Relaxed structures: Fd-3m PrMg2(100) on Fm-3m TaN(100)

1 cell of PrMg2(100) on 4 of TaN(100), with [01-1] along [011]; the film is strained by +1.0% and +1.0% in the plane and −0.5% along its normal. The learned potential PET-MAD placed the film on the substrate, for up to three pairs of terminations. DFT then relaxed up to 6 Å on each side of the interface, with the rest of the substrate held and the rest of the film rigid, and the same atoms of each slab alone.

The interface (12 Mg, 24 N, 6 Pr and 24 Ta atoms), relaxed in r2SCAN+rVV10:
66
Lattice="6.2063 0 0 0 6.2063 0 0 0 38.4" pbc="T T F"
N 2.826 3.003 6.851
N 5.929 3.003 6.851
N 2.826 6.106 6.851
N 5.929 6.106 6.851
Ta 1.272 1.448 7.212
Ta 4.376 1.448 7.212
Ta 1.272 4.551 7.212
Ta 4.376 4.551 7.212
Ta 2.865 3.025 9.137
Ta 5.969 3.025 9.137
Ta 2.865 6.128 9.137
Ta 5.969 6.128 9.137
N 1.314 1.476 9.389
N 4.418 1.476 9.389
N 1.314 4.58 9.389
N 4.418 4.58 9.389
N 2.802 3.011 11.392
N 5.905 3.011 11.392
N 2.802 6.114 11.392
N 5.905 6.114 11.392
Ta 1.259 1.462 11.603
Ta 4.362 1.462 11.603
Ta 1.259 4.565 11.603
Ta 4.362 4.565 11.603
Ta 3.006 3.002 13.606
Ta 5.787 3.001 13.619
Ta 2.668 6.137 13.611
Ta 6.096 6.138 13.614
N 4.399 1.306 13.834
N 1.278 1.625 13.837
N 1.284 4.41 13.766
N 4.392 4.729 13.764
N 2.733 0.018 15.799
N 2.935 2.917 15.799
N 5.869 3.108 15.877
Ta 1.397 4.51 15.948
Ta 4.269 4.63 15.944
N 6.004 6.032 15.874
Ta 4.442 1.377 16.05
Ta 1.224 1.554 16.052
Ta 2.739 3.016 17.971
Ta 2.927 6.122 17.968
Ta 5.941 0.083 18.09
Ta 5.949 2.849 18.094
N 4.45 4.533 18.073
N 1.222 4.606 18.08
N 1.38 1.423 18.393
N 4.297 1.51 18.381
Mg 4.321 4.543 20.193
Mg 1.369 4.602 20.199
Pr 2.855 1.469 20.809
Mg 5.954 3.008 22.098
Mg 5.947 6.14 22.099
Pr 2.85 4.577 23.273
Mg 1.302 1.473 24.228
Mg 4.403 1.474 24.23
Pr 5.957 4.577 25.344
Mg 2.853 3.025 26.422
Mg 2.854 6.13 26.424
Pr 5.958 1.474 27.502
Mg 1.301 4.579 28.581
Mg 4.404 4.579 28.575
Pr 2.851 1.476 29.729
Mg 5.951 3.01 30.772
Mg 5.95 6.145 30.776
Pr 2.85 4.576 31.538

The strained slab of Fd-3m PrMg2(100) alone (12 Mg and 6 Pr atoms), relaxed in r2SCAN+rVV10:
18
Lattice="6.2063 0 0 0 6.2063 0 0 0 25.6" pbc="T T F"
Mg 1.354 4.608 7.061
Mg 4.402 4.608 7.062
Pr 2.88 1.505 8.144
Mg 5.982 3.037 9.11
Mg 5.982 6.178 9.111
Pr 2.879 4.609 10.113
Mg 1.332 1.505 11.263
Mg 4.428 1.505 11.264
Pr 5.984 4.608 12.346
Mg 2.88 3.055 13.424
Mg 2.88 6.16 13.426
Pr 5.984 1.504 14.504
Mg 1.328 4.609 15.583
Mg 4.43 4.609 15.577
Pr 2.878 1.506 16.731
Mg 5.978 3.04 17.774
Mg 5.976 6.176 17.778
Pr 2.877 4.606 18.54

The interface (12 Mg, 24 N, 6 Pr and 24 Ta atoms), relaxed in r2SCAN+rVV10:
66
Lattice="6.2063 0 0 0 6.2063 0 0 0 38.4" pbc="T T F"
N 2.826 3.003 6.852
N 5.929 3.003 6.852
N 2.826 6.106 6.852
N 5.929 6.106 6.852
Ta 1.272 1.448 7.213
Ta 4.376 1.448 7.213
Ta 1.272 4.551 7.213
Ta 4.376 4.551 7.213
Ta 2.865 3.025 9.139
Ta 5.969 3.025 9.139
Ta 2.865 6.128 9.139
Ta 5.969 6.128 9.139
N 1.314 1.476 9.39
N 4.418 1.476 9.39
N 1.314 4.58 9.39
N 4.418 4.58 9.39
N 2.802 3.011 11.393
N 5.905 3.011 11.393
N 2.802 6.114 11.393
N 5.905 6.114 11.393
Ta 1.259 1.462 11.605
Ta 4.362 1.462 11.605
Ta 1.259 4.565 11.605
Ta 4.362 4.565 11.605
Ta 2.875 0.064 13.617
Ta 2.881 2.86 13.615
Ta 5.946 3.166 13.632
Ta 5.952 5.968 13.631
N 1.472 4.561 13.722
N 1.148 1.468 13.752
N 4.565 1.459 13.822
N 4.262 4.57 13.831
N 2.809 3.117 15.825
N 2.808 6.015 15.824
N 5.949 0.022 15.867
Ta 1.425 1.464 15.915
N 5.949 2.905 15.869
Ta 1.152 4.569 15.867
Ta 4.297 1.461 16.015
Ta 4.413 4.565 16.032
N 1.278 1.462 17.998
Ta 2.946 3.013 18.022
N 1.32 4.563 18.004
Ta 2.94 6.114 18.019
Ta 5.842 3.134 18.056
Ta 5.839 5.996 18.055
N 4.479 1.46 18.285
N 4.307 4.566 18.426
Pr 1.352 1.462 20.48
Mg 3.665 4.563 20.639
Mg 0.503 4.566 20.724
Pr 4.637 1.46 20.936
Mg 2.428 3.104 23.041
Mg 2.427 6.021 23.039
Pr 5.57 4.562 23.918
Mg 0.853 1.459 25.049
Mg 3.956 1.459 25.046
Pr 2.405 4.563 26.131
Mg 5.509 3.009 27.207
Mg 5.511 6.115 27.205
Pr 2.402 1.46 28.397
Mg 0.833 4.561 29.365
Mg 3.977 4.563 29.367
Pr 5.513 1.458 30.386
Mg 2.407 2.999 31.41
Mg 2.405 6.129 31.414

The strained slab of Fd-3m PrMg2(100) alone (12 Mg and 6 Pr atoms), relaxed in r2SCAN+rVV10:
18
Lattice="6.2063 0 0 0 6.2063 0 0 0 25.6" pbc="T T F"
Pr 1.467 1.499 7.087
Mg 3.058 4.602 7.826
Mg 6.083 4.602 7.826
Pr 4.571 1.499 8.925
Mg 1.469 3.044 10.012
Mg 1.469 6.162 10.012
Pr 4.572 4.603 11.079
Mg 3.022 1.5 12.173
Mg 6.126 1.499 12.177
Pr 1.471 4.604 13.258
Mg 4.575 3.049 14.335
Mg 4.577 6.155 14.333
Pr 1.468 1.5 15.525
Mg 3.043 4.604 16.495
Mg 6.106 4.602 16.493
Pr 4.579 1.498 17.513
Mg 1.474 3.039 18.538
Mg 1.472 6.169 18.541

The interface (12 Mg, 24 N, 6 Pr and 24 Ta atoms), relaxed in r2SCAN+rVV10:
66
Lattice="6.2063 0 0 0 6.2063 0 0 0 40.32" pbc="T T F"
N 2.826 3.003 7.413
N 5.929 3.003 7.413
N 2.826 6.106 7.413
N 5.929 6.106 7.413
Ta 1.272 1.448 7.775
Ta 4.376 1.448 7.775
Ta 1.272 4.551 7.775
Ta 4.376 4.551 7.775
Ta 2.865 3.025 9.7
Ta 5.969 3.025 9.7
Ta 2.865 6.128 9.7
Ta 5.969 6.128 9.7
N 1.314 1.476 9.951
N 4.418 1.476 9.951
N 1.314 4.58 9.951
N 4.418 4.58 9.951
N 2.802 3.011 11.955
N 5.905 3.011 11.955
N 2.802 6.114 11.955
N 5.905 6.114 11.955
Ta 1.259 1.462 12.166
Ta 4.362 1.462 12.166
Ta 1.259 4.565 12.166
Ta 4.362 4.565 12.166
Ta 5.961 0.062 14.186
Ta 5.951 2.863 14.189
Ta 2.842 3.194 14.172
Ta 2.824 5.959 14.178
N 1.469 1.474 14.332
N 4.216 1.471 14.284
N 1.133 4.56 14.385
N 4.552 4.574 14.354
Ta 4.405 1.322 16.419
N 2.957 2.995 16.424
N 5.814 2.993 16.425
N 2.711 6.143 16.415
N 6.084 6.141 16.412
Ta 1.283 1.596 16.49
Ta 1.27 4.468 16.588
Ta 4.401 4.655 16.555
N 4.377 1.502 18.491
N 1.296 1.416 18.61
Ta 6.062 3.124 18.618
Ta 2.725 3.153 18.622
Ta 2.937 5.968 18.567
Ta 5.827 5.998 18.56
N 4.404 4.431 18.839
N 1.268 4.716 18.93
Mg 4.382 1.579 20.578
Pr 1.277 0.889 21.133
Mg 2.852 3.841 21.988
Mg 5.907 3.827 22.005
Pr 4.38 0.557 23.539
Mg 1.276 2.223 24.345
Mg 1.276 5.262 24.303
Pr 4.376 3.734 25.291
Mg 2.829 0.611 26.525
Mg 5.932 0.611 26.529
Pr 1.277 3.721 27.589
Mg 4.382 2.158 28.684
Mg 4.385 5.255 28.691
Pr 1.275 0.63 29.81
Mg 2.823 3.695 30.883
Mg 5.934 3.692 30.885
Pr 4.387 0.583 31.791
Mg 1.284 1.836 32.797

The strained slab of Fd-3m PrMg2(100) alone (12 Mg and 6 Pr atoms), relaxed in r2SCAN+rVV10:
18
Lattice="6.2063 0 0 0 6.2063 0 0 0 25.6" pbc="T T F"
Mg 4.396 1.87 6.538
Pr 1.294 0.791 7.622
Mg 2.858 3.88 8.417
Mg 5.935 3.879 8.417
Pr 4.399 0.783 9.548
Mg 1.295 5.427 10.634
Mg 1.294 2.334 10.651
Pr 4.398 3.894 11.739
Mg 2.847 0.77 12.799
Mg 5.951 0.77 12.802
Pr 1.295 3.881 13.863
Mg 4.4 2.317 14.958
Mg 4.403 5.414 14.965
Pr 1.293 0.789 16.084
Mg 2.841 3.854 17.157
Mg 5.953 3.851 17.159
Pr 4.405 0.742 18.065
Mg 1.302 1.995 19.071
